Relaxed structures: P-4m2 AlInP2(001) [zincblende (100)] on R-3m Ba2NF(10-14)

4 cells of AlInP2(001) on 2 of Ba2NF(10-14), with [010] along [1-210]; the film is strained by +0.2% and −0.6% in the plane and +0.2% along its normal. The learned potential PET-MAD placed the film on the substrate, for up to three pairs of terminations. DFT then relaxed up to 6 Å on each side of the interface, with the rest of the substrate held and the rest of the film rigid, and the same atoms of each slab alone.

The interface (16 Al, 32 Ba, 16 F, 16 In, 16 N and 32 P atoms), relaxed in r2SCAN+rVV10:
128
Lattice="7.9535 0 0 0 8.0153 0 0 0 57.6" pbc="T T F"
Ba 0.005 0.511 7.156
Ba 3.982 0.511 7.156
F 2.002 6.34 7.344
F 5.978 6.34 7.344
Ba 3.97 4.147 7.382
Ba 7.947 4.147 7.382
N 1.993 2.205 7.504
N 5.97 2.205 7.504
F 0.005 0.23 9.951
F 3.982 0.23 9.951
Ba 1.984 2.364 10.046
Ba 5.961 2.364 10.046
N 0 4.272 10.066
N 3.976 4.272 10.066
Ba 1.987 6.12 10.17
Ba 5.963 6.12 10.17
F 1.988 2.158 12.95
F 5.965 2.158 12.95
Ba 0 4.276 12.869
Ba 3.977 4.276 12.869
N 1.988 6.165 12.95
N 5.965 6.165 12.95
Ba 0 0.039 13.03
Ba 3.977 0.039 13.03
Ba 1.988 6.249 15.692
Ba 5.965 6.249 15.692
N 0 0.123 15.772
N 3.977 0.123 15.772
F 0 4.131 15.772
F 3.977 4.131 15.772
Ba 1.988 2.012 15.853
Ba 5.965 2.012 15.853
Ba 0 0.207 18.515
Ba 3.977 0.207 18.515
N 1.988 2.096 18.595
N 5.965 2.096 18.595
F 1.988 6.104 18.595
F 5.965 6.104 18.595
Ba 0 3.985 18.676
Ba 3.977 3.985 18.676
Ba 1.988 2.18 21.338
Ba 5.965 2.18 21.338
F 0 0.061 21.418
F 3.977 0.061 21.418
N 0 4.069 21.418
N 3.977 4.069 21.418
Ba 1.988 5.958 21.498
Ba 5.965 5.958 21.498
Ba 0 4.118 24.122
Ba 3.976 4.118 24.122
N 1.994 6.039 24.252
N 5.97 6.039 24.252
F 1.993 1.99 24.36
F 5.971 1.99 24.36
Ba 0 7.859 24.433
Ba 3.977 7.859 24.432
F 0.002 3.82 26.804
F 3.979 3.82 26.805
Ba 1.988 5.897 27.095
Ba 5.965 5.897 27.095
Ba 1.989 1.871 27.225
Ba 5.966 1.871 27.224
N 0.002 7.937 27.164
N 3.979 7.937 27.164
In 0.002 7.867 29.37
In 3.979 7.866 29.37
P 1.991 1.638 30.288
P 5.967 1.638 30.288
P 1.991 6.115 30.258
P 5.967 6.115 30.259
Al 1.991 3.878 31.44
Al 5.969 3.878 31.442
Al 1.99 7.872 31.851
Al 5.967 7.872 31.852
P 0.004 3.875 32.808
P 3.979 3.875 32.807
P 0.002 7.876 33.113
P 3.979 7.876 33.113
In 0.002 1.94 34.504
In 3.979 1.94 34.504
In 0.002 5.801 34.508
In 3.979 5.8 34.508
P 1.991 1.862 36.069
P 5.968 1.862 36.069
P 1.991 5.87 36.069
P 5.968 5.87 36.069
Al 1.991 3.866 37.361
Al 5.968 3.866 37.361
Al 1.991 7.873 37.361
Al 5.968 7.873 37.361
P 0.002 3.866 38.665
P 3.979 3.866 38.665
P 0.002 7.873 38.665
P 3.979 7.873 38.665
In 0.002 1.862 40.211
In 3.979 1.862 40.211
In 0.002 5.87 40.211
In 3.979 5.87 40.211
P 1.991 1.862 41.771
P 5.968 1.862 41.771
P 1.991 5.87 41.771
P 5.968 5.87 41.771
Al 1.991 3.866 43.062
Al 5.968 3.866 43.062
Al 1.991 7.873 43.062
Al 5.968 7.873 43.062
P 0.002 3.866 44.367
P 3.979 3.866 44.367
P 0.002 7.873 44.367
P 3.979 7.873 44.367
In 0.002 1.862 45.913
In 3.979 1.862 45.913
In 0.002 5.87 45.913
In 3.979 5.87 45.913
P 1.974 1.861 47.468
P 5.985 1.861 47.468
P 2.008 5.869 47.468
P 5.951 5.868 47.468
Al 1.99 3.865 48.783
Al 5.965 3.866 48.784
Al 1.988 7.873 48.784
Al 5.966 7.872 48.783
P 3.979 0.214 50.152
P 3.978 3.521 50.151
P 0.002 4.221 50.152
P 0.002 7.528 50.151
In 7.951 1.868 50.446
In 3.974 5.875 50.446

The strained slab of P-4m2 AlInP2(001) [zincblende (100)] alone (16 Al, 16 In and 32 P atoms), relaxed in r2SCAN+rVV10:
64
Lattice="7.9535 0 0 0 8.0153 0 0 0 33.6" pbc="T T F"
In 3.98 1.839 6.508
In 0.004 5.847 6.507
P 1.621 1.841 6.86
P 6.339 1.841 6.859
P 2.363 5.849 6.858
P 5.598 5.848 6.858
Al 1.992 3.846 8.227
Al 5.968 3.845 8.227
Al 1.991 7.852 8.227
Al 5.969 7.852 8.227
P 3.98 3.826 9.557
P 0.003 3.863 9.556
P 0.003 7.834 9.557
P 3.98 7.87 9.556
In 0.002 1.84 11.089
In 3.978 1.84 11.114
In 0.002 5.848 11.114
In 3.978 5.848 11.089
P 1.99 1.837 12.662
P 5.967 1.837 12.662
P 1.99 5.845 12.662
P 5.967 5.845 12.662
Al 1.99 3.841 13.953
Al 5.967 3.841 13.953
Al 1.99 7.848 13.953
Al 5.967 7.848 13.953
P 0.001 3.841 15.258
P 3.978 3.841 15.258
P 0.001 7.848 15.258
P 3.978 7.848 15.258
In 0.002 1.837 16.803
In 3.978 1.837 16.803
In 0.002 5.845 16.803
In 3.978 5.845 16.803
P 1.99 1.837 18.363
P 5.967 1.837 18.363
P 1.99 5.845 18.363
P 5.967 5.845 18.363
Al 1.99 3.841 19.655
Al 5.967 3.841 19.655
Al 1.99 7.848 19.655
Al 5.967 7.848 19.655
P 0.001 3.841 20.959
P 3.978 3.841 20.959
P 0.001 7.848 20.959
P 3.978 7.848 20.959
In 0.002 1.837 22.505
In 3.978 1.837 22.505
In 0.002 5.845 22.505
In 3.978 5.845 22.505
P 1.973 1.835 24.06
P 5.984 1.836 24.061
P 2.007 5.844 24.061
P 5.95 5.843 24.06
Al 1.989 3.84 25.375
Al 5.964 3.841 25.377
Al 1.987 7.848 25.377
Al 5.965 7.847 25.375
P 3.978 0.189 26.745
P 3.977 3.496 26.744
P 0.001 4.197 26.745
P 0.001 7.503 26.744
In 7.95 1.843 27.038
In 3.973 5.85 27.038
